Relaxed crystal structures

YBr3 (R-3), relaxed in r2SCAN+rVV10:
{"group": "R-3", "cell": {"a": 7.064, "c": 18.998}, "sites": [["Y", "6c", 0, 0, 0.1663], ["Br", "18f", 0.0009, 0.3502, 0.4163]]}

Cs2KYBr6 (Fm-3m), relaxed in r2SCAN+rVV10:
{"group": "Fm-3m", "cell": {"a": 11.634}, "sites": [["Y", "4a", 0, 0, 0], ["K", "4b", 0.5, 0.5, 0.5], ["Cs", "8c", 0.25, 0.25, 0.25], ["Br", "24e", 0.2376, 0, 0]]}

Cs2RbYBr6 (P21/c), relaxed in r2SCAN+rVV10:
{"group": "P2_1/n", "cell": {"a": 7.903, "b": 8.659, "c": 11.793, "beta": 90.57}, "sites": [["Y", "2a", 0, 0, 0], ["Rb", "2d", 0, 0, 0.5], ["Cs", "4e", 0.5301, 0.9228, 0.2527], ["Br", "4e", 0.0843, 0.0202, 0.2292], ["Br", "4e", 0.1654, 0.279, -0.0439], ["Br", "4e", 0.2957, -0.1679, -0.0389]]}

Cs3Y2Br9 (P-3m1), relaxed in r2SCAN+rVV10:
{"group": "P-3m1", "cell": {"a": 7.792, "c": 9.671}, "sites": [["Cs", "1a", 0, 0, 0], ["Cs", "2d", "1/3", "2/3", 0.6502], ["Y", "2d", "1/3", "2/3", 0.186], ["Br", "3e", 0.5, 0, 0], ["Br", "6i", 0.1634, 0.8366, 0.3304]]}

CsSrYBr6 (Pc), relaxed in r2SCAN+rVV10:
{"group": "Pn", "cell": {"a": 7.82, "b": 7.974, "c": 11.497, "beta": 90.28}, "sites": [["Y", "2a", 0, 0.7516, 0], ["Sr", "2a", 0.0015, 0.7497, 0.5018], ["Cs", "2a", 0.5117, 0.706, 0.2513], ["Br", "2a", 0.0457, 0.7612, 0.2411], ["Br", "2a", 0.9377, 0.7474, 0.7608], ["Br", "2a", 0.1764, 0.0519, 0.9859], ["Br", "2a", 0.8252, 0.4498, 0.0343], ["Br", "2a", 0.3022, 0.5726, 0.9653], ["Br", "2a", 0.695, 0.9278, 0.0175]]}

CsRb2YBr6 (Pc), relaxed in r2SCAN+rVV10:
{"group": "Pn", "cell": {"a": 7.834, "b": 8.646, "c": 11.57, "beta": 91.08}, "sites": [["Y", "2a", 0, 0.7517, 0], ["Rb", "2a", 0.0002, 0.7422, 0.5031], ["Cs", "2a", 0.5338, 0.6699, 0.2524], ["Rb", "2a", 0.4648, 0.8383, 0.7498], ["Br", "2a", 0.0979, 0.7874, 0.2308], ["Br", "2a", 0.8804, 0.7191, 0.7732], ["Br", "2a", 0.1702, 0.0253, 0.9446], ["Br", "2a", 0.8506, 0.4672, 0.0587], ["Br", "2a", 0.3, 0.591, 0.95], ["Br", "2a", 0.7085, 0.9262, 0.0449]]}

CsRb2YBr6 (P21), relaxed in r2SCAN+rVV10:
{"group": "P2_1", "cell": {"a": 7.799, "b": 8.646, "c": 11.59, "beta": 90.87}, "sites": [["Y", "2a", 0.7411, 0, 0.7398], ["Rb", "2a", 0.7636, 0.0032, 0.2497], ["Cs", "2a", 0.2875, 0.9183, 0.0044], ["Rb", "2a", 0.2176, 0.0897, 0.4998], ["Br", "2a", 0.8417, 0.0236, 0.9716], ["Br", "2a", 0.6281, 0.9591, 0.5139], ["Br", "2a", 0.9017, 0.2796, 0.6838], ["Br", "2a", 0.5846, 0.7184, 0.7953], ["Br", "2a", 0.0414, 0.8372, 0.6918], ["Br", "2a", 0.4441, 0.1681, 0.7866]]}

CsRb2YBr6 (C2/c), relaxed in r2SCAN+rVV10:
{"group": "C2/c", "cell": {"a": 13.126, "b": 13.231, "c": 9.133, "beta": 86.85}, "sites": [["Y", "4c", 0.75, 0.25, 0.5], ["Cs", "4e", 0, 0.6245, 0.25], ["Rb", "8f", 0.1812, 0.0633, 0.6233], ["Br", "8f", 0.8597, 0.4235, 0.4216], ["Br", "8f", 0.9309, 0.1444, 0.5499], ["Br", "8f", 0.7666, 0.1873, 0.208]]}

Cs2KYBr6 (C2/c), relaxed in r2SCAN+rVV10:
{"group": "C2/c", "cell": {"a": 12.46, "b": 13.496, "c": 9.529, "beta": 89.37}, "sites": [["Y", "4c", 0.75, 0.25, 0.5], ["K", "4e", 0, 0.6132, 0.25], ["Cs", "8f", 0.2003, 0.068, 0.6159], ["Br", "8f", 0.8842, 0.4097, 0.4233], ["Br", "8f", 0.9315, 0.141, 0.5606], ["Br", "8f", 0.7523, 0.1779, 0.2235]]}
